Relaxed point defects in I3Cs5Te2Cd4As2 (P4/mmm)

Each is one defect in a periodic cell, named by the atoms that it adds and removes. Nearby atoms may have rearranged, and its site needn't be the most stable one. Unless it was free, the lattice is the bulk crystal's, which may come from another functional.

One I vacancy (As10Cd20Cs25I14Te10, charge +1), relaxed in r2SCAN:
79
Lattice="9.1732 4.5866 0 -4.5866 9.1732 0 4.5866 0 29.664" pbc="T T T"
I 0.004 0.001 0.002
I 0.004 4.583 0
I 4.587 4.583 -0.001
I 4.591 9.171 -0.002
Cs 2.298 2.289 2.248
Cs -2.283 6.878 2.258
Cs 2.292 6.877 2.259
Cs 6.884 6.873 2.26
Cs 2.295 11.467 2.26
Te 0.019 4.565 4.601
Te 4.576 4.567 4.599
Te 9.19 4.598 4.597
Te -0.014 9.182 4.601
Te 4.589 9.171 4.561
Cd 0.015 2.289 6.549
Cd 2.298 4.569 6.545
Cd 6.884 4.581 6.493
Cd 0.004 6.873 6.502
Cd 4.59 6.882 6.491
Cd -2.292 9.181 6.547
Cd 2.302 9.169 6.49
Cd 6.877 9.17 6.488
Cd 4.589 11.455 6.492
Cd 4.577 2.288 6.551
As 2.306 6.881 7.972
As 6.876 6.884 7.97
As 2.303 11.454 7.972
As 6.874 11.455 7.973
As 2.296 2.289 8.057
Cs 9.073 4.491 10.068
Cs -0.093 4.677 10.067
Cs 4.688 4.675 10.067
Cs 0.094 9.067 10.068
Cs 4.587 9.169 10.184
I 2.339 6.618 12.517
I 7.117 6.924 12.52
I 2.048 11.41 12.519
I 6.823 11.713 12.521
Cs 4.584 9.164 14.846
Cs 9.052 4.48 14.958
Cs 4.707 4.683 14.956
Cs 0.1 9.047 14.959
Cs 9.069 9.284 14.954
I 2.289 2.288 16.856
I 6.871 2.247 17.184
I 2.328 6.862 17.179
I 6.898 6.907 17.183
I 6.846 11.48 17.181
Cs 4.586 4.577 19.525
Cs 9.176 4.59 19.524
Cs -0.005 9.171 19.525
Cs 4.587 9.169 19.532
Cs 9.18 9.17 19.525
As 2.294 2.293 21.661
As 6.882 2.294 21.674
As 2.294 6.881 21.674
As 6.879 6.879 21.674
As 6.882 11.465 21.673
Cd 4.587 2.294 23.13
Cd 2.294 4.586 23.135
Cd 6.881 4.586 23.143
Cd 11.467 4.587 23.133
Cd 4.587 6.88 23.137
Cd 9.174 6.881 23.13
Cd 2.294 9.175 23.142
Cd 6.88 9.172 23.141
Cd 4.589 11.466 23.136
Cd 9.174 11.467 23.137
Te 4.584 4.582 25.071
Te 9.179 4.591 25.071
Te -0.005 9.177 25.07
Te 4.587 9.174 25.075
Te 9.176 9.171 25.071
Cs 6.881 2.294 27.347
Cs 2.293 6.881 27.348
Cs 6.882 6.88 27.347
Cs 6.883 11.467 27.348
Cs 11.467 6.88 27.355
I 4.592 9.177 29.661

One I vacancy (As10Cd20Cs25I14Te10, atomic moments summing to 0.5 μB), relaxed in r2SCAN:
79
Lattice="9.1732 4.5866 0 -4.5866 9.1732 0 4.5866 0 29.664" pbc="T T T"
Cs 2.299 2.286 2.293
Cs -2.283 6.876 2.307
Cs 2.293 6.873 2.308
Cs 6.885 6.87 2.309
Cs 2.298 11.468 2.306
Te 4.589 9.166 4.544
Te 0.021 4.563 4.583
Te 4.582 4.56 4.576
Te 9.19 4.6 4.581
Te -0.009 9.18 4.578
Cd 4.593 6.877 6.449
Cd 4.591 11.453 6.448
Cd 0.017 2.289 6.508
Cd 4.581 2.281 6.506
Cd 6.885 4.579 6.505
Cd 0.008 6.872 6.458
Cd 2.306 9.167 6.501
Cd 6.878 9.165 6.498
Cd 2.304 4.566 6.555
Cd -2.288 9.179 6.554
As 2.31 6.88 7.942
As 6.879 6.879 7.941
As 2.305 11.454 7.942
As 6.876 11.451 7.94
As 2.3 2.286 8.028
Cs 9.09 4.501 9.987
Cs -0.077 4.666 9.988
Cs 4.682 4.66 9.989
Cs 0.088 9.075 9.99
Cs 4.593 9.169 10.08
I 2.357 6.607 12.524
I 7.149 6.931 12.528
I 2.039 11.405 12.524
I 6.824 11.716 12.532
Cs 4.595 9.17 14.819
Cs 0.114 9.039 14.946
Cs 9.06 4.481 14.954
Cs 4.728 4.693 14.951
Cs 9.081 9.293 14.953
I 2.305 2.288 16.854
I 6.88 2.247 17.198
I 2.338 6.866 17.195
I 6.911 6.918 17.201
I 6.857 11.479 17.197
Cs 4.593 4.582 19.563
Cs 9.179 4.59 19.566
Cs 0.002 9.174 19.561
Cs 4.593 9.172 19.569
Cs 9.183 9.178 19.566
As 2.295 2.295 21.673
As 6.884 2.296 21.689
As 2.296 6.883 21.69
As 6.881 6.878 21.69
As 6.883 11.465 21.689
Cd 2.296 4.587 23.132
Cd 6.882 4.587 23.143
Cd 11.468 4.588 23.129
Cd 2.295 9.176 23.139
Cd 6.882 9.172 23.139
Cd 4.588 2.296 23.15
Cd 4.588 6.88 23.161
Cd 9.176 6.881 23.152
Cd 4.59 11.467 23.161
Cd 9.175 11.467 23.162
Te 4.585 4.582 25.081
Te 9.181 4.593 25.08
Te -0.004 9.18 25.077
Te 4.588 9.173 25.083
Te 9.178 9.171 25.079
Cs 6.882 2.294 27.357
Cs 2.293 6.881 27.36
Cs 6.882 6.879 27.359
Cs 11.466 6.88 27.367
Cs 6.883 11.466 27.359
I 4.587 4.588 29.658
I 9.174 4.578 29.661
I 4.591 9.173 29.657
I 9.174 9.172 29.654
I 9.172 13.755 29.654
